Relaxed structures from a DFT study of an O vacancy near the interface of orthorhombic Hf0.5Zr0.5O2(100) on amorphous SiO2

They can include metastable forms and reference structures, such as a clean host or a free molecule. Learned potentials proposed many of the starting structures, and made any amorphous part.

A reaction's end (H2Hf25O173Si37Zr25), relaxed in r2SCAN:
262
Lattice="11.3069 0 0 0.0483 11.343 0 0 0 25.8547" pbc="T T T"
O 9.679 8.015 0.024
O 11.188 10.286 0.041
O 2.867 6.024 0.134
O 6.722 1.095 0.156
O 4.936 7.665 0.219
O 9.299 1.909 0.283
O 0.339 6.8 0.312
O 7.26 8.854 0.263
O 4.856 4.127 0.405
O 2.449 10.944 0.37
Zr 2.422 1.864 0.938
Hf 1.091 4.989 0.927
Zr 9.109 4.147 0.953
Hf 3.559 9.322 1.054
Zr 11.296 8.623 1.199
Zr 4.638 5.859 1.285
Zr 6.833 10.718 1.262
Hf 10.463 0.633 1.432
Hf 5.906 2.8 1.366
Hf 8.228 7.419 1.413
O 8.796 10.761 1.735
O 4.25 1.607 1.766
O 10.918 3.709 1.818
O 6.59 6.21 1.854
O 1.869 8.464 1.874
O 7.691 3.341 2.434
O 2.031 3.436 2.424
O 5.321 10.105 2.392
O 0.941 1.111 2.452
O 8.896 5.631 2.587
O 9.915 7.947 2.569
O 6.484 1.044 2.743
O 3.208 5.608 2.658
O 4.166 7.937 2.654
O 11.038 10.259 2.688
O 0.704 6.149 2.93
O 5.29 4.045 3.007
O 7.488 8.694 2.971
O 3.014 10.74 3.024
O 9.79 1.642 3.106
Zr 4.598 0.53 3.617
Zr 0.268 2.877 3.612
Zr 2.428 7.353 3.62
Zr 7.061 5.138 3.656
Zr 9.274 9.72 3.728
Hf 7.952 1.838 4.021
Hf 3.432 4.104 4.019
Hf 10.315 6.323 4.018
Hf 5.652 8.614 3.96
Hf 1.261 10.909 3.981
O 3.495 2.012 4.446
O 10.337 4.261 4.511
O 5.824 6.555 4.466
O 1.245 8.818 4.493
O 8.096 11.126 4.521
O 0.514 1.309 5.03
O 5.072 10.363 5.026
O 7.301 3.582 5.066
O 2.76 5.84 5.126
O 9.578 8.117 5.062
O 1.684 3.582 5.231
O 8.477 5.853 5.223
O 6.187 1.322 5.334
O 3.947 8.109 5.261
O 10.721 10.409 5.275
O 4.689 4.275 5.715
O 0.193 6.544 5.719
O 6.968 8.834 5.673
O 2.483 11.107 5.714
O 9.172 2.039 5.76
Zr 2.316 1.828 6.289
Zr 9.117 4.108 6.305
Zr 4.583 6.373 6.287
Zr 0.084 8.657 6.277
Zr 6.863 10.916 6.291
Hf 10.376 0.66 6.615
Hf 8.132 7.453 6.595
Hf 3.661 9.707 6.614
Hf 5.869 2.906 6.666
Hf 1.376 5.161 6.664
O 6.44 6.252 7.107
O 1.939 8.583 7.128
O 4.149 1.761 7.181
O 10.961 4 7.167
O 8.693 10.857 7.17
O 0.838 1.156 7.603
O 9.903 7.981 7.647
O 7.637 3.461 7.729
O 3.159 5.683 7.704
O 5.414 10.263 7.659
O 11.05 10.245 7.833
O 2.006 3.42 7.944
O 8.79 5.718 7.852
O 4.292 8.009 7.866
O 6.545 1.187 7.98
O 0.764 6.294 8.348
O 7.523 8.591 8.327
O 9.779 1.778 8.43
O 5.249 3.977 8.428
O 3.075 10.843 8.379
Zr 6.952 5.251 8.924
Zr 2.52 7.467 8.889
Zr 9.228 9.77 8.894
Zr 4.763 0.673 8.968
Zr 0.19 2.917 8.965
Hf 10.221 6.455 9.189
Hf 1.231 10.859 9.152
Hf 5.712 8.739 9.295
Hf 7.945 1.963 9.359
Hf 3.433 4.076 9.359
O 5.704 6.642 9.686
O 1.219 8.801 9.653
O 10.315 4.388 9.827
O 3.543 2.001 9.994
O 8.291 11.31 9.969
O 0.649 1.246 10.12
O 9.617 8.19 10.24
O 2.737 5.864 10.27
O 5.179 10.499 10.255
O 7.314 3.74 10.426
O 8.424 6.013 10.42
O 10.724 10.42 10.372
O 6.199 1.494 10.632
O 1.616 3.583 10.641
O 3.902 8.247 10.556
O 7.038 8.982 10.945
O 11.325 6.583 11.025
O 4.668 4.335 11.06
O 2.273 10.865 11.141
O 9.178 2.243 11.158
Zr 2.204 1.581 11.529
Zr 9.058 4.318 11.519
Zr 4.464 6.447 11.462
Zr 0.152 8.706 11.454
Hf 10.02 0.453 11.682
Zr 6.763 10.996 11.686
Hf 8.252 7.597 11.849
Hf 1.251 5.311 11.868
Hf 5.92 3.083 12.115
O 6.396 6.428 12.164
O 1.842 8.259 12.308
Hf 3.361 9.544 12.354
O 10.893 4.03 12.523
O 0.297 1.519 12.621
O 8.492 11.14 12.598
O 3.023 5.857 12.858
O 9.911 8.22 12.886
O 3.495 1.015 12.988
O 8.79 5.848 13.031
O 11.001 10.368 12.959
O 6.112 1.302 13.14
O 5.192 10.418 13.103
O 7.457 3.85 13.241
O 4.625 7.799 13.199
O 1.936 3.307 13.284
Si 0.32 2.913 13.417
O 7.305 8.338 13.539
O 4.568 3.461 13.596
Si 6.117 7.294 13.581
Si 4.827 0.535 13.795
O 0.812 5.885 13.796
Si 10.349 9.316 14.024
Si 7.803 5.192 14.17
O 2.705 9.896 14.217
Si 3.199 3.549 14.408
Si 2.288 6.163 14.351
O 6.481 6.074 14.626
O 0.304 8.748 14.842
O 11.106 2.727 14.88
O 9.192 9.62 15.111
O 2.916 4.927 15.195
O 2.534 7.48 15.232
Si 1.868 8.966 15.227
O 4.809 0.686 15.42
O 2.935 2.398 15.52
O 8.638 4.982 15.534
O 0.351 0.278 15.953
Si 11.09 1.767 16.177
Si 4.181 1.85 16.391
O 9.473 7.347 16.444
O 9.521 1.614 16.539
O 5.185 3.132 16.582
Si 9.169 8.94 16.596
Si 9.401 5.764 16.747
O 1.746 9.575 16.751
O 10.802 4.995 17.015
Si 0.479 10.506 17.159
O 0.547 2.615 17.331
O 7.724 9.133 17.354
O 10.392 9.674 17.386
O 7.612 3.106 17.491
Si 6.123 3.577 17.828
O 3.746 1.388 17.89
Si 8.961 2.333 17.893
Si 10.897 3.726 18.066
O 6.147 5.167 18.195
O 8.703 5.546 18.192
O 0.602 0.061 18.506
Si 7.054 8.918 18.842
O 8.546 1.103 18.853
O 5.614 2.734 19.112
Si 7.381 5.83 19.058
O 5.439 8.949 19.145
O 7.411 7.415 19.301
Si 4.312 1.811 19.368
O 0.292 4.203 19.435
O 1.103 6.759 19.648
O 7.676 10.081 19.765
O 0.808 9.345 19.877
Si 8.543 0.033 20.045
Si 0.318 10.859 19.995
O 4.768 0.484 20.145
O 3.331 2.593 20.405
Si 0.96 5.312 20.373
O 3.132 8.35 20.373
O 10.07 10.86 20.35
O 7.461 5.079 20.485
Si 1.546 8.08 20.484
Si 4.703 8.633 20.577
O 2.453 4.952 20.84
O 0.992 0.394 21.126
O 4.984 4.479 21.147
O 8.007 0.808 21.328
O 5.348 7.362 21.349
Si 3.513 3.893 21.391
H 9.916 3.173 21.62
Si 4.679 0.058 21.711
Si 6.494 4.59 21.692
O 0.085 5.479 21.727
O 4.948 9.815 21.659
H 10.247 2.56 21.875
O 0.97 7.926 21.998
O 7.026 3.158 22.183
O 3.261 0.383 22.353
Si 7.195 1.584 22.443
Si 1.694 0.628 22.549
O 5.765 0.856 22.602
Si 0.403 6.637 22.82
O 6.46 5.663 22.913
Si 5.499 6.975 22.918
O 3.362 3.685 23.001
O 1.403 2.119 23.118
O 4.075 6.718 23.624
O 10.373 6.824 23.697
O 1.223 10.917 23.676
O 8.082 1.451 23.792
O 1.599 6.268 23.827
O 6.215 8.175 23.764
Si 2.5 2.857 24.105
Si 2.817 6.976 24.648
O 3.306 1.749 24.944
O 2.656 8.502 25.155
Si 5.889 8.681 25.249
Si 7.918 1.94 25.292
Si 10.181 6.473 25.28
Si 1.137 11.114 25.262
O 1.857 3.602 25.453
O 10.677 4.822 25.514
O 5.215 10.112 25.608
O 7.426 3.44 25.655
O 0.588 1.243 25.774
O 8.634 5.925 25.824

A reaction's end (H2Hf25O173Si37Zr25), relaxed in r2SCAN:
262
Lattice="11.3069 0 0 0.0483 11.343 0 0 0 25.8547" pbc="T T T"
O 9.68 8.018 0.029
O 11.195 10.287 0.038
O 6.728 1.092 0.148
O 2.87 6.025 0.149
O 4.936 7.662 0.217
O 9.303 1.908 0.28
O 0.336 6.798 0.328
O 7.259 8.852 0.258
O 4.858 4.125 0.408
O 2.455 10.946 0.377
Zr 2.426 1.867 0.937
Hf 1.091 4.986 0.93
Zr 9.11 4.146 0.956
Hf 3.56 9.322 1.061
Zr 11.3 8.627 1.201
Zr 4.642 5.858 1.29
Zr 6.837 10.717 1.26
Hf 10.467 0.634 1.432
Hf 5.911 2.799 1.366
Hf 8.229 7.422 1.417
O 8.801 10.759 1.733
O 4.254 1.605 1.764
O 10.919 3.706 1.821
O 6.593 6.212 1.858
O 1.869 8.465 1.882
O 7.695 3.341 2.436
O 2.034 3.439 2.423
O 5.326 10.106 2.393
O 0.946 1.113 2.453
O 8.899 5.633 2.59
O 9.919 7.948 2.572
O 6.49 1.045 2.739
O 3.219 5.61 2.668
O 4.169 7.94 2.656
O 11.041 10.262 2.688
O 0.711 6.144 2.938
O 5.295 4.042 3.009
O 7.491 8.696 2.972
O 3.019 10.739 3.027
O 9.793 1.64 3.106
Zr 4.603 0.531 3.616
Zr 0.272 2.877 3.614
Zr 2.43 7.352 3.623
Zr 7.065 5.138 3.658
Zr 9.278 9.721 3.729
Hf 7.956 1.838 4.021
Hf 3.436 4.103 4.023
Hf 10.318 6.323 4.02
Hf 5.655 8.615 3.962
Hf 1.265 10.909 3.982
O 3.497 2.01 4.446
O 10.339 4.259 4.512
O 5.828 6.555 4.468
O 1.248 8.818 4.497
O 8.098 11.126 4.521
O 0.516 1.309 5.031
O 5.075 10.363 5.028
O 7.304 3.582 5.068
O 2.763 5.84 5.132
O 9.58 8.118 5.064
O 1.687 3.582 5.231
O 8.48 5.853 5.225
O 6.189 1.322 5.333
O 3.95 8.109 5.262
O 10.724 10.41 5.275
O 4.693 4.275 5.717
O 0.195 6.544 5.722
O 6.97 8.834 5.675
O 2.484 11.106 5.716
O 9.175 2.038 5.761
Zr 2.319 1.828 6.291
Zr 9.12 4.108 6.306
Zr 4.586 6.373 6.289
Zr 0.086 8.658 6.279
Zr 6.866 10.916 6.292
Hf 10.379 0.66 6.617
Hf 8.135 7.453 6.596
Hf 3.663 9.707 6.615
Hf 5.873 2.905 6.667
Hf 1.379 5.161 6.666
O 6.443 6.252 7.109
O 1.942 8.582 7.13
O 4.152 1.76 7.181
O 10.964 3.999 7.168
O 8.695 10.856 7.17
O 0.84 1.156 7.605
O 9.905 7.981 7.649
O 7.64 3.46 7.73
O 3.163 5.682 7.707
O 5.417 10.263 7.66
O 11.052 10.245 7.834
O 2.009 3.419 7.944
O 8.793 5.718 7.853
O 4.295 8.009 7.867
O 6.548 1.187 7.98
O 7.526 8.591 8.329
O 9.781 1.778 8.431
O 5.253 3.976 8.429
O 0.767 6.292 8.35
O 3.078 10.843 8.38
Zr 6.956 5.251 8.925
Zr 2.522 7.467 8.89
Zr 9.23 9.77 8.895
Zr 4.766 0.673 8.969
Zr 0.192 2.917 8.965
Hf 10.224 6.455 9.19
Hf 1.233 10.859 9.153
Hf 5.715 8.739 9.296
Hf 7.947 1.963 9.36
Hf 3.436 4.076 9.359
O 5.706 6.641 9.687
O 1.22 8.801 9.653
O 10.317 4.388 9.828
O 3.544 2.001 9.993
O 8.291 11.309 9.969
O 0.649 1.245 10.123
O 9.62 8.19 10.242
O 2.74 5.863 10.271
O 5.179 10.498 10.257
O 7.317 3.74 10.428
O 8.426 6.013 10.42
O 10.726 10.42 10.374
O 6.201 1.494 10.632
O 1.617 3.583 10.638
O 3.905 8.246 10.555
O 7.04 8.981 10.946
O 11.327 6.583 11.027
O 4.671 4.334 11.061
O 2.274 10.865 11.14
O 9.18 2.242 11.16
Zr 2.206 1.583 11.528
Zr 9.061 4.318 11.519
Zr 4.468 6.446 11.461
Zr 0.155 8.706 11.456
Hf 10.025 0.453 11.685
Zr 6.767 10.996 11.685
Hf 8.255 7.597 11.849
Hf 1.255 5.311 11.867
Hf 5.925 3.084 12.117
O 6.4 6.428 12.164
O 1.847 8.259 12.306
Hf 3.366 9.544 12.347
O 10.896 4.029 12.524
O 0.298 1.519 12.627
O 8.495 11.139 12.598
O 3.027 5.854 12.857
O 9.913 8.221 12.889
O 3.5 1.015 12.983
O 8.793 5.849 13.03
O 11.004 10.368 12.963
O 6.117 1.302 13.14
O 5.196 10.417 13.102
O 7.462 3.852 13.245
O 4.628 7.799 13.196
O 1.942 3.308 13.274
Si 0.326 2.915 13.418
O 7.308 8.338 13.54
O 4.571 3.458 13.597
Si 6.12 7.294 13.58
Si 4.83 0.535 13.792
O 0.816 5.884 13.795
Si 10.352 9.316 14.028
Si 7.808 5.195 14.17
O 2.71 9.895 14.211
Si 2.292 6.16 14.349
Si 3.2 3.545 14.404
O 6.484 6.074 14.626
O 0.31 8.746 14.842
O 11.135 2.739 14.89
O 9.199 9.62 15.119
O 2.916 4.922 15.194
O 2.542 7.477 15.227
Si 1.876 8.962 15.22
O 4.809 0.688 15.417
O 2.924 2.39 15.511
O 8.647 4.998 15.534
O 0.365 0.284 15.962
Si 11.094 1.771 16.179
Si 4.171 1.849 16.384
O 9.517 1.618 16.509
O 9.476 7.358 16.466
O 5.158 3.144 16.572
Si 9.179 8.953 16.609
O 1.762 9.57 16.743
Si 9.398 5.773 16.759
O 10.792 4.993 17.036
Si 0.502 10.505 17.159
O 0.528 2.609 17.356
O 7.591 3.118 17.443
O 7.739 9.162 17.373
O 10.41 9.684 17.389
Si 6.108 3.589 17.808
O 3.746 1.384 17.884
Si 8.928 2.33 17.856
Si 10.865 3.716 18.079
O 6.132 5.176 18.182
O 8.687 5.55 18.196
O 0.659 0.038 18.513
O 8.479 1.092 18.791
Si 7.044 8.938 18.85
O 5.613 2.744 19.097
Si 7.361 5.839 19.052
O 5.425 8.971 19.14
O 7.383 7.425 19.286
Si 4.316 1.815 19.358
O 0.232 4.177 19.468
O 1.049 6.738 19.656
O 7.655 10.098 19.792
O 0.746 9.318 19.914
Si 8.524 0.063 20.018
Si 0.319 10.853 19.994
O 4.781 0.495 20.14
O 3.103 8.335 20.316
O 10.062 10.911 20.295
O 3.328 2.595 20.39
Si 0.92 5.291 20.387
O 7.436 5.088 20.479
Si 1.522 8.056 20.482
Si 4.667 8.635 20.556
O 2.424 4.938 20.826
O 0.993 0.373 21.135
O 4.96 4.494 21.136
H 9.382 8.351 21.176
O 8.046 0.888 21.296
O 5.317 7.373 21.34
Si 3.496 3.893 21.38
O 4.875 9.814 21.649
Si 4.674 0.064 21.703
Si 6.469 4.602 21.686
H 9.155 7.937 21.749
O 0.072 5.452 21.758
O 1.009 7.888 22.015
O 6.986 3.169 22.191
O 3.27 0.442 22.35
Si 7.199 1.597 22.432
Si 1.695 0.637 22.551
O 5.799 0.813 22.586
Si 0.409 6.615 22.838
O 6.44 5.68 22.902
Si 5.478 6.99 22.909
O 3.349 3.684 22.99
O 1.383 2.123 23.12
O 4.059 6.727 23.623
O 10.379 6.825 23.711
O 1.249 10.916 23.68
O 8.09 1.471 23.78
O 6.199 8.189 23.755
O 1.593 6.243 23.857
Si 2.489 2.86 24.101
Si 2.811 6.973 24.66
O 3.3 1.753 24.938
O 2.645 8.5 25.166
Si 5.885 8.681 25.248
Si 7.923 1.941 25.287
Si 10.182 6.474 25.291
Si 1.147 11.114 25.264
O 1.855 3.605 25.453
O 10.677 4.822 25.519
O 5.212 10.112 25.613
O 7.428 3.44 25.657
O 0.594 1.243 25.775
O 8.635 5.926 25.829

A reaction's end (H2Hf25O173Si37Zr25), relaxed in r2SCAN:
262
Lattice="11.3069 0 0 0.0483 11.343 0 0 0 25.8547" pbc="T T T"
O 11.184 10.257 0.015
O 2.907 5.991 0.133
O 6.731 1.055 0.151
O 4.976 7.641 0.225
O 7.294 8.84 0.247
O 9.31 1.854 0.256
O 0.389 6.769 0.263
O 2.447 10.887 0.34
O 4.903 4.114 0.378
Zr 9.129 4.099 0.926
Zr 2.416 1.822 0.968
Hf 1.122 4.981 0.978
Hf 3.561 9.261 1.012
Zr 11.297 8.582 1.159
Hf 5.914 2.766 1.34
Zr 4.651 5.823 1.295
Zr 6.828 10.683 1.274
Hf 10.461 0.594 1.432
Hf 8.246 7.37 1.357
O 8.794 10.73 1.735
O 4.253 1.594 1.779
O 10.926 3.672 1.824
O 6.613 6.178 1.829
O 1.868 8.428 1.845
O 7.681 3.308 2.411
O 5.306 10.069 2.392
O 0.925 1.072 2.463
O 2.022 3.38 2.466
O 9.905 7.914 2.521
O 3.159 5.563 2.622
O 8.905 5.59 2.561
O 4.161 7.889 2.64
O 6.478 1.008 2.74
O 11.035 10.214 2.672
O 0.684 6.129 2.913
O 7.481 8.654 2.945
O 5.274 4.045 2.98
O 2.999 10.729 3.028
O 9.775 1.609 3.099
Zr 4.585 0.499 3.618
Zr 0.248 2.84 3.623
Zr 7.061 5.108 3.634
Zr 2.421 7.325 3.608
Zr 9.258 9.685 3.704
Hf 5.648 8.581 3.947
Hf 7.939 1.802 4.014
Hf 3.419 4.071 4.012
Hf 10.294 6.293 4.004
Hf 1.245 10.873 3.98
O 5.811 6.519 4.446
O 3.494 1.984 4.462
O 10.323 4.236 4.51
O 1.234 8.781 4.481
O 8.082 11.087 4.515
O 0.495 1.273 5.038
O 7.283 3.549 5.048
O 9.563 8.079 5.036
O 5.057 10.328 5.026
O 2.745 5.807 5.105
O 1.67 3.548 5.239
O 8.458 5.823 5.208
O 3.933 8.077 5.249
O 6.175 1.288 5.338
O 10.703 10.373 5.268
O 4.675 4.247 5.712
O 0.176 6.513 5.707
O 6.953 8.802 5.661
O 2.462 11.075 5.718
O 9.158 2.009 5.752
Zr 2.294 1.796 6.294
Zr 9.092 4.076 6.298
Zr 4.561 6.34 6.277
Zr 0.063 8.623 6.268
Zr 6.839 10.88 6.289
Hf 10.355 0.626 6.614
Hf 8.11 7.419 6.585
Hf 3.639 9.672 6.612
Hf 5.842 2.872 6.666
Hf 1.351 5.129 6.658
O 6.417 6.227 7.099
O 1.915 8.547 7.119
O 4.121 1.734 7.19
O 10.935 3.971 7.164
O 8.667 10.832 7.167
O 0.811 1.128 7.617
O 9.875 7.954 7.634
O 7.604 3.432 7.72
O 3.13 5.656 7.691
O 5.387 10.233 7.662
O 8.767 5.686 7.839
O 11.024 10.215 7.832
O 4.264 7.978 7.864
O 6.505 1.159 7.994
O 1.974 3.393 7.953
O 0.734 6.266 8.342
O 7.494 8.56 8.321
O 9.744 1.754 8.424
O 5.215 3.95 8.428
O 3.043 10.81 8.38
Zr 6.92 5.225 8.918
Zr 2.488 7.432 8.886
Zr 9.196 9.745 8.891
Zr 4.72 0.643 8.98
Zr 0.154 2.888 8.963
Hf 10.191 6.429 9.181
Hf 1.197 10.835 9.159
Hf 5.683 8.709 9.294
Hf 7.909 1.931 9.361
Hf 3.404 4.041 9.365
O 1.19 8.774 9.649
O 5.67 6.612 9.686
O 10.29 4.365 9.826
O 3.492 1.969 10.002
O 8.253 11.281 9.965
O 0.583 1.218 10.145
O 9.587 8.162 10.233
O 2.701 5.827 10.269
O 5.13 10.466 10.269
O 7.274 3.711 10.423
O 8.386 5.991 10.397
O 10.686 10.388 10.37
O 3.871 8.21 10.554
O 6.163 1.465 10.661
O 1.571 3.549 10.655
O 7.005 8.963 10.94
O 11.285 6.554 11.027
O 9.146 2.218 11.146
O 4.637 4.303 11.068
O 2.23 10.85 11.135
Zr 2.135 1.575 11.548
Zr 9.019 4.293 11.499
Zr 4.428 6.411 11.47
Zr 0.118 8.677 11.454
Hf 9.992 0.434 11.679
Zr 6.723 10.972 11.702
Hf 8.22 7.576 11.836
Hf 1.197 5.271 11.882
Hf 5.881 3.058 12.143
O 6.367 6.395 12.164
O 1.814 8.237 12.295
Hf 3.335 9.522 12.309
O 10.82 4.004 12.558
O 8.455 11.134 12.598
O 0.226 1.503 12.673
O 2.972 5.824 12.861
O 9.864 8.218 12.894
O 10.976 10.352 12.948
O 3.445 1.007 12.977
O 8.766 5.835 12.987
O 5.142 10.4 13.105
O 6.056 1.283 13.181
O 4.599 7.754 13.206
O 1.834 3.304 13.311
O 7.438 3.83 13.251
Si 0.219 2.891 13.487
O 7.274 8.32 13.53
O 4.49 3.443 13.592
Si 6.098 7.261 13.582
Si 4.757 0.51 13.807
O 0.759 5.886 13.797
Si 10.315 9.319 14.024
Si 7.821 5.178 14.155
O 2.674 9.886 14.169
Si 3.12 3.53 14.407
Si 2.238 6.151 14.351
O 6.502 6.05 14.633
O 0.274 8.747 14.837
O 10.945 2.722 14.947
O 9.191 9.675 15.134
O 2.846 4.906 15.205
O 2.499 7.475 15.218
Si 1.845 8.966 15.19
O 4.686 0.651 15.435
O 2.791 2.344 15.467
O 8.745 5.003 15.467
O 0.342 0.418 16.059
Si 11.105 1.911 16.348
Si 4.015 1.816 16.377
O 4.972 3.14 16.504
O 9.446 7.416 16.456
Si 9.195 9.014 16.631
Si 9.473 5.817 16.679
O 1.762 9.624 16.69
O 10.974 5.248 16.922
O 9.659 1.746 17.022
Si 0.535 10.567 17.171
O 0.703 2.836 17.315
O 7.404 2.881 17.263
O 7.779 9.225 17.432
O 10.444 9.739 17.401
Si 5.993 3.521 17.692
O 3.58 1.424 17.896
O 6.147 5.094 18.04
Si 8.481 2.008 18.08
Si 0.164 4.177 18.058
O 8.718 5.465 18.06
O 0.821 0.027 18.541
O 7.887 0.585 18.6
Si 7.381 5.742 18.897
Si 7.117 8.888 18.899
O 5.496 2.754 19.023
H 10.38 3.849 18.957
O 1.344 4.741 18.992
O 7.26 7.312 19.119
H 8.899 2.714 19.289
O 5.538 9.166 19.259
Si 4.173 1.888 19.357
O 1.648 7.185 19.735
O 7.97 9.726 20
Si 0.301 11.061 20.021
Si 8.455 11.265 19.991
O 9.998 0.031 20.084
O 4.622 0.577 20.161
O 0.569 9.501 20.241
O 7.514 5.046 20.341
Si 1.536 5.672 20.279
O 3.259 2.743 20.418
O 3.179 9.084 20.631
Si 1.683 8.464 20.718
Si 4.799 8.969 20.711
O 2.908 5.269 21.007
O 0.975 0.601 21.148
O 7.848 0.769 21.232
O 5.217 4.203 21.271
O 5.228 7.553 21.376
Si 3.663 3.937 21.482
O 0.392 5.636 21.455
Si 6.711 4.595 21.663
Si 4.704 0.276 21.757
O 5.282 10.098 21.78
O 7.458 3.274 22.212
O 1.167 8.015 22.192
O 3.259 0.422 22.411
Si 7.262 1.685 22.399
O 5.695 1.298 22.529
Si 1.692 0.717 22.579
O 6.595 5.794 22.751
Si 0.552 6.611 22.764
Si 5.536 7.02 22.878
O 3.415 3.695 23.07
O 1.418 2.185 23.197
O 4.178 6.627 23.648
O 10.481 6.668 23.611
O 1.197 10.959 23.651
O 8.078 1.35 23.763
O 1.694 6.143 23.796
O 6.24 8.197 23.757
Si 2.551 2.872 24.171
Si 2.882 6.899 24.622
O 3.335 1.731 24.987
O 2.712 8.436 25.104
Si 10.239 6.405 25.221
Si 5.914 8.665 25.249
Si 1.131 11.097 25.246
Si 7.929 1.878 25.262
O 1.908 3.58 25.535
O 10.723 4.771 25.526
O 7.45 3.387 25.611
O 5.23 10.09 25.614
O 0.596 1.217 25.791
O 8.673 5.871 25.776
O 9.715 7.95 25.797
